Relaxed structures: HgGa4As4Se

In HgGa4As4Se, every As atom was replaced by P or Bi. Each began in the structure of HgGa4As4Se, and the atoms and the lattice relaxed within its symmetry.

HgGa4P4Se (R3m), relaxed in r2SCAN:
{"group": "R3m", "cell": {"a": 3.904, "c": 49.275}, "sites": [["Ga", "3a", 0, 0, 0.1945], ["Ga", "3a", 0, 0, 0.4007], ["Ga", "3a", 0, 0, 0.5912], ["Ga", "3a", 0, 0, 0.7976], ["Hg", "3a", 0, 0, 0.0026], ["P", "3a", 0, 0, 0.052], ["P", "3a", 0, 0, 0.2426], ["P", "3a", 0, 0, 0.4488], ["P", "3a", 0, 0, 0.8456], ["Se", "3a", 0, 0, 0.64]]}

HgGa4P4Se (R3m), relaxed in PBEsol:
{"group": "R3m", "cell": {"a": 3.894, "c": 49.052}, "sites": [["Ga", "3a", 0, 0, 0.2025], ["Ga", "3a", 0, 0, 0.4087], ["Ga", "3a", 0, 0, 0.5995], ["Ga", "3a", 0, 0, 0.8055], ["Hg", "3a", 0, 0, 0.9976], ["P", "3a", 0, 0, 0.1543], ["P", "3a", 0, 0, 0.5513], ["P", "3a", 0, 0, 0.7573], ["P", "3a", 0, 0, 0.9482], ["Se", "3a", 0, 0, 0.3596]]}

HgGa4Bi4Se (R3m), relaxed in PBEsol:
{"group": "R3m", "cell": {"a": 4.474, "c": 54.012}, "sites": [["Bi", "3a", 0, 0, 0.0464], ["Bi", "3a", 0, 0, 0.2483], ["Bi", "3a", 0, 0, 0.4469], ["Bi", "3a", 0, 0, 0.8476], ["Ga", "3a", 0, 0, 0.1977], ["Ga", "3a", 0, 0, 0.3961], ["Ga", "3a", 0, 0, 0.5982], ["Ga", "3a", 0, 0, 0.797], ["Hg", "3a", 0, 0, 0.994], ["Se", "3a", 0, 0, 0.6433]]}

HgGa4P4Se (R3m), held on the lattice of HgGa4As4Se, relaxed in r2SCAN:
{"group": "R3m", "cell": {"a": 4.045, "c": 50.531}, "sites": [["Ga", "3a", 0, 0, 0.1946], ["Ga", "3a", 0, 0, 0.4005], ["Ga", "3a", 0, 0, 0.5914], ["Ga", "3a", 0, 0, 0.7976], ["Hg", "3a", 0, 0, 0.0022], ["P", "3a", 0, 0, 0.0518], ["P", "3a", 0, 0, 0.2427], ["P", "3a", 0, 0, 0.4487], ["P", "3a", 0, 0, 0.8457], ["Se", "3a", 0, 0, 0.6403]]}

HgGa4P4Se (R3m), held on the lattice of HgGa4As4Se, relaxed in PBEsol:
{"group": "R3m", "cell": {"a": 4.04, "c": 50.303}, "sites": [["Ga", "3a", 0, 0, 0.2025], ["Ga", "3a", 0, 0, 0.4084], ["Ga", "3a", 0, 0, 0.5998], ["Ga", "3a", 0, 0, 0.8054], ["Hg", "3a", 0, 0, 0.998], ["P", "3a", 0, 0, 0.1543], ["P", "3a", 0, 0, 0.5514], ["P", "3a", 0, 0, 0.757], ["P", "3a", 0, 0, 0.9485], ["Se", "3a", 0, 0, 0.3592]]}
